Relaxed structures from a DFT study of SiH3(NiPr2) adsorbed on bare Ta(110)

They can include metastable forms and reference structures, such as a clean host or a free molecule. Learned potentials proposed many of the starting structures, and made any amorphous part.

A slab (C6H17NSiTa64), relaxed in r2SCAN+rVV10 with the first 32 atoms held:
89
Lattice="11.4097 0 0 -3.8032 10.7572 0 0 0 28" pbc="T T F"
Ta 0.951 1.345 5
Ta 3.803 1.345 5
Ta 6.656 1.345 5
Ta 9.508 1.345 5
Ta 0 4.034 5
Ta 2.852 4.034 5
Ta 5.705 4.034 5
Ta 8.557 4.034 5
Ta -0.951 6.723 5
Ta 1.902 6.723 5
Ta 4.754 6.723 5
Ta 7.606 6.723 5
Ta -1.902 9.412 5
Ta 0.951 9.412 5
Ta 3.803 9.412 5
Ta 6.656 9.412 5
Ta 0 0 7.329
Ta 2.852 0 7.329
Ta 5.705 0 7.329
Ta 8.557 0 7.329
Ta -0.951 2.689 7.329
Ta 1.902 2.689 7.329
Ta 4.754 2.689 7.329
Ta 7.606 2.689 7.329
Ta -1.902 5.379 7.329
Ta 0.951 5.379 7.329
Ta 3.803 5.379 7.329
Ta 6.656 5.379 7.329
Ta -2.852 8.068 7.329
Ta 0 8.068 7.329
Ta 2.852 8.068 7.329
Ta 5.705 8.068 7.329
Ta 0.951 1.342 9.632
Ta 3.802 1.342 9.631
Ta 9.511 1.345 9.64
Ta -0.003 4.029 9.641
Ta 2.85 4.019 9.633
Ta -0.954 6.727 9.638
Ta 1.907 6.716 9.646
Ta 4.769 6.719 9.646
Ta -1.898 9.419 9.629
Ta 0.953 9.413 9.643
Ta 6.665 9.424 9.635
Ta 6.661 1.347 9.652
Ta 5.701 4.031 9.683
Ta 8.55 4.023 9.67
Ta 7.602 6.724 9.681
Ta 3.812 9.411 9.652
Ta 2.845 0.007 11.888
Ta 5.698 0.024 11.881
Ta 8.569 0.002 11.878
Ta -0.905 2.655 11.882
Ta 1.909 2.693 11.881
Ta 4.735 2.656 11.878
Ta -1.847 5.356 11.857
Ta 0.966 5.369 11.877
Ta -2.834 8.093 11.863
Ta -0.027 8.067 11.881
Ta 2.817 8.081 11.883
Ta 7.601 10.745 11.891
Ta 7.643 2.627 11.97
Ta 3.811 5.408 11.961
Ta 5.685 8.071 11.994
Ta 6.735 5.336 12.13
H 4.11 5.105 13.779
H 5.849 7.968 13.883
H 6.628 2.62 14.039
Si 5.03 6.506 13.999
H 7.812 7.2 14.3
H 9.313 5.179 14.382
N 6.575 5.522 14.467
H 8.222 3.332 14.554
C 7.204 3.099 14.869
H 4.501 3.373 14.901
C 7.65 6.426 15.061
C 8.983 5.73 15.276
H 4.367 6.873 15.281
C 6.428 4.308 15.374
H -1.664 6.48 15.489
H 7.257 2.32 15.634
C 5.014 3.864 15.732
H 4.39 4.686 16.082
H 8.967 5.019 16.105
H 6.343 7.783 16.156
H 6.889 4.606 16.318
C 7.206 7.142 16.333
H 5.093 3.134 16.541
H 8.024 7.773 16.684
H 6.957 6.447 17.138

A slab (C6H17NSiTa64), relaxed in r2SCAN+rVV10 with the first 32 atoms held:
89
Lattice="11.4097 0 0 -3.8032 10.7572 0 0 0 28" pbc="T T F"
Ta 0.951 1.345 5
Ta 3.803 1.345 5
Ta 6.656 1.345 5
Ta 9.508 1.345 5
Ta 0 4.034 5
Ta 2.852 4.034 5
Ta 5.705 4.034 5
Ta 8.557 4.034 5
Ta -0.951 6.723 5
Ta 1.902 6.723 5
Ta 4.754 6.723 5
Ta 7.606 6.723 5
Ta -1.902 9.412 5
Ta 0.951 9.412 5
Ta 3.803 9.412 5
Ta 6.656 9.412 5
Ta 0 0 7.329
Ta 2.852 0 7.329
Ta 5.705 0 7.329
Ta 8.557 0 7.329
Ta -0.951 2.689 7.329
Ta 1.902 2.689 7.329
Ta 4.754 2.689 7.329
Ta 7.606 2.689 7.329
Ta -1.902 5.379 7.329
Ta 0.951 5.379 7.329
Ta 3.803 5.379 7.329
Ta 6.656 5.379 7.329
Ta -2.852 8.068 7.329
Ta 0 8.068 7.329
Ta 2.852 8.068 7.329
Ta 5.705 8.068 7.329
Ta 0.948 1.341 9.611
Ta 6.66 1.342 9.648
Ta 9.501 1.337 9.626
Ta 5.717 4.021 9.646
Ta -0.95 6.731 9.649
Ta 4.744 6.714 9.649
Ta 7.613 6.732 9.629
Ta -1.9 9.411 9.647
Ta 3.804 9.416 9.63
Ta 6.65 9.41 9.628
Ta 3.817 1.341 9.659
Ta 2.859 4.037 9.684
Ta 8.561 4.038 9.661
Ta 0 4.054 9.653
Ta 1.885 6.719 9.657
Ta 0.954 9.415 9.652
Ta 5.733 0.01 11.907
Ta 1.799 2.546 11.879
Ta 7.65 2.648 11.898
Ta 10.411 2.719 11.873
Ta -1.907 5.431 11.89
Ta 6.716 5.36 11.876
Ta -0.05 8.098 11.89
Ta 2.802 8.111 11.884
Ta 5.712 8.09 11.881
Ta 8.534 8.071 11.896
Ta -0.906 10.721 11.895
Ta 4.756 10.743 11.881
Ta 7.601 10.744 11.872
Ta 4.787 2.699 11.979
Ta 1 5.346 12.044
Ta 3.87 5.467 11.979
H 0.443 3.572 12.944
H 5.302 4.458 12.936
H 2.465 6.492 12.952
Si 2.933 3.837 13.672
H 1.01 5.846 14.812
H 3.428 1.796 15.249
H 3.49 6.443 15.243
N 2.816 3.761 15.374
H 0.258 4.538 15.747
H 1.051 1.75 15.844
C 0.97 5.363 15.8
C 3.08 2.47 16.042
C 2.355 4.876 16.219
C 3.37 6.015 16.242
H 0.593 6.115 16.497
C 1.805 1.868 16.624
H 5.11 2.969 16.603
H 4.347 5.658 16.573
H 3.042 6.812 16.913
H 2.015 0.885 17.051
C 4.201 2.583 17.069
H 2.268 4.478 17.235
H 1.388 2.492 17.419
H 4.42 1.6 17.49
H 3.93 3.244 17.896

A slab (C6H17NSiTa64), relaxed in rev-vdW-DF2 with the first 32 atoms held:
89
Lattice="11.4314 0 0 -3.8105 10.7776 0 0 0 28.0532" pbc="T T F"
Ta 0.953 1.348 5.01
Ta 3.81 1.348 5.01
Ta 6.669 1.348 5.01
Ta 9.526 1.348 5.01
Ta 0 4.042 5.01
Ta 2.857 4.042 5.01
Ta 5.716 4.042 5.01
Ta 8.573 4.042 5.01
Ta -0.953 6.736 5.01
Ta 1.906 6.736 5.01
Ta 4.763 6.736 5.01
Ta 7.621 6.736 5.01
Ta -1.906 9.43 5.01
Ta 0.953 9.43 5.01
Ta 3.81 9.43 5.01
Ta 6.669 9.43 5.01
Ta 0 0 7.343
Ta 2.857 0 7.343
Ta 5.716 0 7.343
Ta 8.573 0 7.343
Ta -0.953 2.694 7.343
Ta 1.906 2.694 7.343
Ta 4.763 2.694 7.343
Ta 7.621 2.694 7.343
Ta -1.906 5.389 7.343
Ta 0.953 5.389 7.343
Ta 3.81 5.389 7.343
Ta 6.669 5.389 7.343
Ta -2.857 8.083 7.343
Ta 0 8.083 7.343
Ta 2.857 8.083 7.343
Ta 5.716 8.083 7.343
Ta 2.854 4.029 9.649
Ta -1.904 9.435 9.649
Ta 0.953 1.345 9.651
Ta 3.81 1.346 9.65
Ta 9.526 1.348 9.662
Ta 6.671 1.351 9.671
Ta -0.003 4.038 9.661
Ta 5.713 4.045 9.704
Ta 8.564 4.034 9.687
Ta -0.957 6.739 9.659
Ta 1.914 6.728 9.667
Ta 4.779 6.73 9.668
Ta 7.611 6.735 9.701
Ta 0.955 9.43 9.665
Ta 3.823 9.426 9.673
Ta 6.676 9.441 9.65
Ta 2.848 0.006 11.901
Ta 5.704 0.022 11.901
Ta -0.906 2.663 11.902
Ta 1.913 2.703 11.899
Ta 4.753 2.671 11.891
Ta -1.861 5.367 11.878
Ta 0.97 5.38 11.895
Ta -2.845 8.098 11.88
Ta -0.025 8.086 11.9
Ta 2.827 8.096 11.907
Ta 4.773 10.775 11.899
Ta 7.609 10.763 11.907
Ta 7.655 2.646 11.955
Ta 3.814 5.414 11.984
Ta 5.697 8.091 12.012
Ta 6.747 5.342 12.162
H 4.087 5.132 13.82
H 5.844 8.007 13.911
Si 5.02 6.533 14.034
H 6.709 2.631 14.157
H 7.8 7.248 14.333
H 9.335 5.255 14.457
N 6.571 5.556 14.523
H 8.266 3.394 14.701
H 4.517 3.38 14.918
C 7.241 3.144 15
C 7.638 6.482 15.115
H 4.333 6.92 15.309
C 8.983 5.805 15.353
C 6.42 4.351 15.451
H -1.696 6.575 15.575
H 7.291 2.388 15.8
C 4.999 3.884 15.77
H 4.345 4.701 16.105
H 8.966 5.094 16.193
H 6.293 7.841 16.187
H 6.843 4.683 16.412
C 7.179 7.22 16.375
H 5.066 3.15 16.588
H 7.988 7.885 16.709
H 6.949 6.535 17.206

A slab (C6H17NSiTa64), relaxed in vdW-DF2 with the first 32 atoms held:
89
Lattice="11.7143 0 0 -3.9048 11.0444 0 0 0 28.7476" pbc="T T F"
Ta 0.976 1.381 5.134
Ta 3.905 1.381 5.134
Ta 6.834 1.381 5.134
Ta 9.762 1.381 5.134
Ta 0 4.142 5.134
Ta 2.928 4.142 5.134
Ta 5.857 4.142 5.134
Ta 8.786 4.142 5.134
Ta -0.976 6.902 5.134
Ta 1.953 6.902 5.134
Ta 4.881 6.902 5.134
Ta 7.809 6.902 5.134
Ta -1.953 9.663 5.134
Ta 0.976 9.663 5.134
Ta 3.905 9.663 5.134
Ta 6.834 9.663 5.134
Ta 0 0 7.525
Ta 2.928 0 7.525
Ta 5.857 0 7.525
Ta 8.786 0 7.525
Ta -0.976 2.761 7.525
Ta 1.953 2.761 7.525
Ta 4.881 2.761 7.525
Ta 7.809 2.761 7.525
Ta -1.953 5.523 7.525
Ta 0.976 5.523 7.525
Ta 3.905 5.523 7.525
Ta 6.834 5.523 7.525
Ta -2.928 8.283 7.525
Ta 0 8.283 7.525
Ta 2.928 8.283 7.525
Ta 5.857 8.283 7.525
Ta 0.977 1.379 9.89
Ta 3.901 1.378 9.886
Ta 6.831 1.384 9.901
Ta 9.765 1.383 9.899
Ta 0 4.136 9.9
Ta 2.927 4.132 9.895
Ta 8.778 4.141 9.919
Ta 5.854 4.153 9.945
Ta -0.98 6.905 9.899
Ta 1.964 6.889 9.904
Ta 4.897 6.894 9.914
Ta 7.797 6.899 9.945
Ta -1.95 9.668 9.886
Ta 0.98 9.661 9.905
Ta 3.922 9.66 9.908
Ta 6.842 9.671 9.892
Ta 2.922 0.004 12.188
Ta 5.844 0.022 12.191
Ta -0.932 2.732 12.195
Ta 4.872 2.734 12.167
Ta 7.834 2.724 12.188
Ta 1.958 2.772 12.187
Ta -1.914 5.506 12.171
Ta 1.002 5.506 12.182
Ta -2.908 8.295 12.16
Ta -0.027 8.285 12.192
Ta 2.894 8.301 12.175
Ta 4.897 11.042 12.187
Ta 7.793 11.032 12.19
Ta 3.92 5.555 12.314
Ta 5.826 8.288 12.317
Ta 6.918 5.464 12.472
H 4.175 5.388 14.197
H 5.951 8.204 14.235
Si 5.124 6.749 14.419
H 6.723 2.84 14.822
H 7.918 7.456 14.79
H 9.416 5.453 15.037
N 6.631 5.795 15.023
H 8.242 3.551 15.4
H 4.464 3.733 15.558
C 7.727 6.742 15.594
H 4.359 7.229 15.602
C 7.205 3.353 15.663
C 9.066 6.042 15.891
C 6.425 4.628 16.038
H -1.894 6.806 16.092
C 4.968 4.245 16.379
H 7.196 2.657 16.507
H 6.384 8.166 16.6
H 4.367 5.104 16.677
H 9.017 5.383 16.76
C 7.261 7.558 16.822
H 6.851 4.998 16.97
H 8.067 8.234 17.12
H 5.001 3.554 17.226
H 7.03 6.923 17.681

A slab (C6H17NSiTa64), relaxed in rev-vdW-DF2 with the first 32 atoms held:
89
Lattice="11.4314 0 0 -3.8105 10.7776 0 0 0 28.0532" pbc="T T F"
Ta 0.953 1.348 5.01
Ta 3.81 1.348 5.01
Ta 6.669 1.348 5.01
Ta 9.526 1.348 5.01
Ta 0 4.042 5.01
Ta 2.857 4.042 5.01
Ta 5.716 4.042 5.01
Ta 8.573 4.042 5.01
Ta -0.953 6.736 5.01
Ta 1.906 6.736 5.01
Ta 4.763 6.736 5.01
Ta 7.621 6.736 5.01
Ta -1.906 9.43 5.01
Ta 0.953 9.43 5.01
Ta 3.81 9.43 5.01
Ta 6.669 9.43 5.01
Ta 0 0 7.343
Ta 2.857 0 7.343
Ta 5.716 0 7.343
Ta 8.573 0 7.343
Ta -0.953 2.694 7.343
Ta 1.906 2.694 7.343
Ta 4.763 2.694 7.343
Ta 7.621 2.694 7.343
Ta -1.906 5.389 7.343
Ta 0.953 5.389 7.343
Ta 3.81 5.389 7.343
Ta 6.669 5.389 7.343
Ta -2.857 8.083 7.343
Ta 0 8.083 7.343
Ta 2.857 8.083 7.343
Ta 5.716 8.083 7.343
Ta 0.959 1.35 9.648
Ta 9.547 1.362 9.619
Ta 1.893 6.722 9.646
Ta 6.666 1.345 9.674
Ta 3.807 1.351 9.676
Ta 0.012 4.047 9.653
Ta 2.869 4.04 9.674
Ta 5.724 4.04 9.674
Ta 8.587 4.042 9.656
Ta -0.969 6.744 9.662
Ta 4.76 6.732 9.689
Ta 7.618 6.732 9.662
Ta -1.923 9.439 9.664
Ta 0.938 9.441 9.68
Ta 3.81 9.42 9.681
Ta 6.658 9.42 9.677
Ta 0.026 0.001 11.894
Ta 2.816 0.043 11.925
Ta 8.661 0.103 11.877
Ta -0.923 2.7 11.893
Ta 1.925 2.721 11.933
Ta 4.798 2.655 11.903
Ta 7.66 2.707 11.911
Ta -1.892 5.382 11.917
Ta 0.957 5.405 11.94
Ta 6.741 5.371 11.904
Ta -0.122 8.135 11.901
Ta 8.535 8.076 11.913
Ta 3.873 5.332 12.002
Ta 2.732 7.965 11.957
Ta 5.637 8.068 12.009
Ta 1.927 10.762 11.964
H 2.328 4.423 13.014
H 5.367 6.293 13.015
H 1.225 7.12 13.002
Si 3.79 9.451 13.688
H 8.959 0.473 14.986
H 3.081 7.008 15.285
H 1.216 8.823 15.335
N 3.868 9.678 15.396
C 8.529 0.004 15.894
H 6.921 1.468 15.955
H 6.484 9.542 16.15
H 4.509 7.205 16.331
C 3.427 7.391 16.259
C 1.611 9.152 16.308
C 3.118 8.884 16.391
H 1.393 10.224 16.417
C 7.715 1.082 16.613
C 5.891 10.265 16.729
H 8.369 1.922 16.893
H 10.358 0.322 17.017
H 2.915 6.818 17.046
H 1.077 8.602 17.098
H 3.469 9.213 17.383
H 7.25 0.698 17.534
H 5.551 9.774 17.655

A slab (C6H17NSiTa64), relaxed in vdW-DF2 with the first 32 atoms held:
89
Lattice="11.7143 0 0 -3.9048 11.0444 0 0 0 28.7476" pbc="T T F"
Ta 0.976 1.381 5.134
Ta 3.905 1.381 5.134
Ta 6.834 1.381 5.134
Ta 9.762 1.381 5.134
Ta 0 4.142 5.134
Ta 2.928 4.142 5.134
Ta 5.857 4.142 5.134
Ta 8.786 4.142 5.134
Ta -0.976 6.902 5.134
Ta 1.953 6.902 5.134
Ta 4.881 6.902 5.134
Ta 7.809 6.902 5.134
Ta -1.953 9.663 5.134
Ta 0.976 9.663 5.134
Ta 3.905 9.663 5.134
Ta 6.834 9.663 5.134
Ta 0 0 7.525
Ta 2.928 0 7.525
Ta 5.857 0 7.525
Ta 8.786 0 7.525
Ta -0.976 2.761 7.525
Ta 1.953 2.761 7.525
Ta 4.881 2.761 7.525
Ta 7.809 2.761 7.525
Ta -1.953 5.523 7.525
Ta 0.976 5.523 7.525
Ta 3.905 5.523 7.525
Ta 6.834 5.523 7.525
Ta -2.928 8.283 7.525
Ta 0 8.283 7.525
Ta 2.928 8.283 7.525
Ta 5.857 8.283 7.525
Ta 0.984 1.385 9.89
Ta 3.904 1.382 9.911
Ta 6.836 1.377 9.915
Ta 9.782 1.39 9.861
Ta 0.012 4.146 9.893
Ta 2.94 4.138 9.91
Ta 5.868 4.138 9.912
Ta 8.801 4.141 9.894
Ta -0.994 6.91 9.899
Ta 1.939 6.887 9.877
Ta 4.875 6.897 9.923
Ta 7.806 6.898 9.898
Ta -1.971 9.673 9.907
Ta 0.961 9.672 9.916
Ta 3.905 9.653 9.925
Ta 6.821 9.654 9.918
Ta 0.031 0.002 12.178
Ta 2.898 0.049 12.214
Ta 8.876 0.095 12.195
Ta 4.923 2.705 12.184
Ta -0.949 2.758 12.178
Ta 1.974 2.799 12.226
Ta 7.858 2.782 12.2
Ta -1.939 5.513 12.204
Ta 0.986 5.546 12.224
Ta 6.91 5.504 12.188
Ta -0.136 8.334 12.182
Ta 8.739 8.273 12.201
Ta 1.984 11.016 12.248
Ta 3.969 5.457 12.286
Ta 2.796 8.162 12.253
Ta 5.769 8.258 12.289
H 2.375 4.552 13.3
H 5.503 6.431 13.291
H 1.24 7.305 13.279
Si 3.897 9.65 14.019
H 9.203 0.318 15.497
H 3.331 6.993 15.568
H 1.359 8.737 15.694
N 4.005 9.753 15.756
C 4.888 10.811 16.35
C 3.677 7.371 16.534
H 6.654 9.539 16.462
H 7.195 1.229 16.61
H 4.761 7.243 16.579
C 3.288 8.854 16.721
C 1.756 9.049 16.663
H 1.491 10.098 16.816
C 6.085 10.205 17.114
C 7.998 0.782 17.201
H 3.219 6.759 17.316
H 1.268 8.45 17.437
H 8.661 1.583 17.54
H 6.751 11.001 17.458
H 3.618 9.15 17.72
H 5.764 9.637 17.992
H 7.559 0.317 18.087
